Relaxed structures: Fm-3m NaCl(110) on Fd-3m La2Hf2O7(110)

4 cells of NaCl(110) on 1 of La2Hf2O7(110), with [1-10] along [1-10]; the film is strained by −3.3% and −3.3% in the plane and +2.9% along its normal. The learned potential PET-MAD placed the film on the substrate, for up to three pairs of terminations. DFT then relaxed up to 6 Å on each side of the interface, with the rest of the substrate held and the rest of the film rigid, and the same atoms of each slab alone.

The interface (40 Cl, 20 Hf, 20 La, 40 Na and 70 O atoms), relaxed in r2SCAN+rVV10:
190
Lattice="7.5917 0 0 0 10.7363 0 0 0 53.76" pbc="T T F"
O 1.687 8.109 7.065
O 5.905 8.106 7.07
La 3.79 9.571 7.275
Hf 7.59 9.229 7.409
O 1.476 0.012 7.626
O 6.118 0.011 7.624
O 3.797 0.723 8.904
La 1.924 6.697 9.037
La 5.668 6.697 9.036
O 3.796 5.185 9.146
O 3.793 8.301 9.092
Hf 1.805 1.203 9.227
Hf 5.788 1.2 9.227
O 0 2.124 9.157
O 0.001 5.505 9.174
O 0.002 8.545 9.221
O 2.256 2.701 10.592
O 5.335 2.703 10.589
O 1.581 10.7 10.729
O 6.01 10.699 10.731
La 7.59 4.045 10.892
Hf 3.795 4.097 10.917
Hf 0 9.323 11.119
La 3.795 9.255 11.133
O 2.236 5.364 11.414
O 5.355 5.362 11.416
O 1.579 8.074 11.405
O 6.014 8.072 11.402
O 3.796 0 12.938
La 1.898 1.342 12.938
La 5.694 1.342 12.938
O 0 2.684 12.938
O 3.796 3.165 12.938
O 0 5.849 12.938
Hf 1.898 6.71 12.938
Hf 5.694 6.71 12.938
O 3.796 7.572 12.938
O 0 10.256 12.938
O 2.238 5.368 14.496
O 5.354 5.368 14.496
O 1.558 8.052 14.496
O 6.034 8.052 14.496
La 0 4.026 14.836
Hf 3.796 4.026 14.836
Hf 0 9.394 14.836
La 3.796 9.394 14.836
O 1.558 0 15.176
O 6.034 0 15.176
O 2.238 2.684 15.176
O 5.354 2.684 15.176
O 3.796 0.481 16.734
Hf 1.898 1.342 16.734
Hf 5.694 1.342 16.734
O 0 2.203 16.734
O 3.796 4.887 16.734
O 0 5.368 16.734
La 1.898 6.71 16.734
La 5.694 6.71 16.734
O 3.796 8.052 16.734
O 0 8.533 16.734
O 1.558 0 18.292
O 6.034 0 18.292
O 2.238 2.684 18.292
O 5.354 2.684 18.292
La 0 4.026 18.632
Hf 3.796 4.026 18.632
Hf 0 9.394 18.632
La 3.796 9.394 18.632
O 2.238 5.368 18.972
O 5.354 5.368 18.972
O 1.558 8.052 18.972
O 6.034 8.052 18.972
O 3.796 0.022 20.528
La 1.926 1.427 20.514
La 5.661 1.432 20.523
O 0.004 5.867 20.491
Hf 1.887 6.665 20.52
Hf 5.711 6.663 20.521
O 3.799 7.563 20.524
O 0.002 10.282 20.539
O 7.591 2.723 20.574
O 3.797 3.189 20.56
O 5.373 5.342 22.052
O 2.235 5.36 22.06
O 1.561 8.049 22.074
O 6.047 8.046 22.061
La 3.819 9.223 22.29
Hf 0.002 9.332 22.354
Hf 3.804 4.128 22.588
La 7.577 4.058 22.604
O 2.232 2.736 22.847
O 1.621 10.705 22.755
O 5.967 10.696 22.752
O 5.338 2.709 22.862
Hf 5.769 1.221 24.232
Hf 1.799 1.267 24.2
O 7.573 2.15 24.336
O 3.808 5.208 24.325
O 0.016 5.539 24.304
O 7.581 8.626 24.29
La 1.935 6.742 24.396
O 3.84 8.319 24.382
La 5.699 6.739 24.492
O 3.779 0.946 24.678
O 6.102 0.007 25.831
O 1.482 0.098 25.844
Hf 7.562 9.298 26.145
La 3.603 9.709 26.181
O 1.732 8.115 26.39
O 6.096 7.966 26.55
Na 0.895 1.841 28.369
Cl 0.993 4.478 28.359
Cl 4.807 4.592 28.388
Na 1.116 7.127 28.395
Na 5.129 7.237 28.484
Na 4.803 2.014 28.702
Cl 0.699 9.922 28.704
Cl 4.628 10.059 28.83
Na 2.872 4.596 30.369
Na 6.715 4.586 30.403
Cl 2.789 1.896 30.492
Cl 2.942 7.279 30.453
Cl 6.683 1.899 30.561
Cl 6.765 7.26 30.575
Na 2.721 9.938 30.657
Na 6.579 9.939 30.721
Cl 0.985 4.592 32.538
Cl 4.762 4.58 32.517
Na 4.779 7.246 32.541
Na 0.962 1.935 32.581
Na 4.734 1.922 32.558
Na 1.019 7.252 32.561
Cl 0.931 9.962 32.636
Cl 4.704 9.957 32.624
Cl 2.855 1.906 34.593
Cl 6.651 1.906 34.593
Na 2.855 4.59 34.593
Na 6.651 4.59 34.593
Cl 2.855 7.274 34.593
Cl 6.651 7.274 34.593
Na 2.855 9.958 34.593
Na 6.651 9.958 34.593
Na 0.957 1.906 36.612
Na 4.753 1.906 36.612
Cl 0.957 4.59 36.612
Cl 4.753 4.59 36.612
Na 0.957 7.274 36.612
Na 4.753 7.274 36.612
Cl 0.957 9.958 36.612
Cl 4.753 9.958 36.612
Cl 2.855 1.906 38.631
Cl 6.651 1.906 38.631
Na 2.855 4.59 38.631
Na 6.651 4.59 38.631
Cl 2.855 7.274 38.631
Cl 6.651 7.274 38.631
Na 2.855 9.958 38.631
Na 6.651 9.958 38.631
Na 0.957 1.906 40.65
Na 4.753 1.906 40.65
Cl 0.957 4.59 40.65
Cl 4.753 4.59 40.65
Na 0.957 7.274 40.65
Na 4.753 7.274 40.65
Cl 0.957 9.958 40.65
Cl 4.753 9.958 40.65
Na 2.852 4.589 42.634
Na 6.648 4.589 42.634
Na 2.852 9.958 42.634
Na 6.648 9.958 42.634
Cl 2.857 1.905 42.69
Cl 6.653 1.905 42.69
Cl 2.857 7.273 42.69
Cl 6.653 7.273 42.69
Cl 0.955 4.588 44.648
Cl 4.751 4.588 44.648
Cl 0.955 9.956 44.648
Cl 4.751 9.956 44.648
Na 0.963 1.904 44.759
Na 4.758 1.904 44.759
Na 0.963 7.272 44.759
Na 4.758 7.272 44.759
Na 2.849 4.588 46.535
Na 6.645 4.588 46.535
Na 2.849 9.956 46.535
Na 6.645 9.956 46.535
Cl 2.86 1.903 46.748
Cl 6.656 1.903 46.748
Cl 2.86 7.271 46.748
Cl 6.656 7.271 46.748

The strained slab of Fm-3m NaCl(110) alone (40 Cl and 40 Na atoms), relaxed in r2SCAN+rVV10:
80
Lattice="7.5917 0 0 0 10.7363 0 0 0 32" pbc="T T F"
Cl 0.988 4.658 6.874
Cl 4.784 4.658 6.874
Cl 0.988 10.026 6.874
Cl 4.784 10.026 6.874
Na 0.982 1.976 7.085
Na 4.778 1.976 7.085
Na 0.982 7.344 7.085
Na 4.778 7.344 7.085
Na 2.885 4.66 8.862
Na 6.681 4.66 8.862
Na 2.885 10.028 8.862
Na 6.681 10.028 8.862
Cl 2.882 1.975 8.973
Cl 6.678 1.975 8.973
Cl 2.882 7.343 8.973
Cl 6.678 7.343 8.973
Cl 0.986 4.66 10.934
Cl 4.782 4.66 10.934
Cl 0.986 10.029 10.934
Cl 4.782 10.029 10.934
Na 0.985 1.978 10.985
Na 4.781 1.978 10.985
Na 0.985 7.346 10.985
Na 4.781 7.346 10.985
Cl 2.884 1.978 12.971
Cl 6.68 1.978 12.971
Na 2.884 4.662 12.971
Na 6.68 4.662 12.971
Cl 2.884 7.346 12.971
Cl 6.68 7.346 12.971
Na 2.884 10.03 12.971
Na 6.68 10.03 12.971
Na 0.986 1.978 14.99
Na 4.782 1.978 14.99
Cl 0.986 4.662 14.99
Cl 4.782 4.662 14.99
Na 0.986 7.346 14.99
Na 4.782 7.346 14.99
Cl 0.986 10.03 14.99
Cl 4.782 10.03 14.99
Cl 2.884 1.978 17.009
Cl 6.68 1.978 17.009
Na 2.884 4.662 17.009
Na 6.68 4.662 17.009
Cl 2.884 7.346 17.009
Cl 6.68 7.346 17.009
Na 2.884 10.03 17.009
Na 6.68 10.03 17.009
Na 0.986 1.978 19.028
Na 4.782 1.978 19.028
Cl 0.986 4.662 19.028
Cl 4.782 4.662 19.028
Na 0.986 7.346 19.028
Na 4.782 7.346 19.028
Cl 0.986 10.03 19.028
Cl 4.782 10.03 19.028
Na 2.881 4.662 21.012
Na 6.677 4.662 21.012
Na 2.881 10.03 21.012
Na 6.677 10.03 21.012
Cl 2.886 1.977 21.067
Cl 6.682 1.977 21.067
Cl 2.886 7.345 21.067
Cl 6.682 7.345 21.067
Cl 0.984 4.66 23.026
Cl 4.78 4.66 23.026
Cl 0.984 10.028 23.026
Cl 4.78 10.028 23.026
Na 0.992 1.976 23.137
Na 4.788 1.976 23.137
Na 0.992 7.344 23.137
Na 4.788 7.344 23.137
Na 2.879 4.66 24.913
Na 6.674 4.66 24.913
Na 2.879 10.029 24.913
Na 6.674 10.029 24.913
Cl 2.889 1.975 25.126
Cl 6.685 1.975 25.126
Cl 2.889 7.343 25.126
Cl 6.685 7.343 25.126
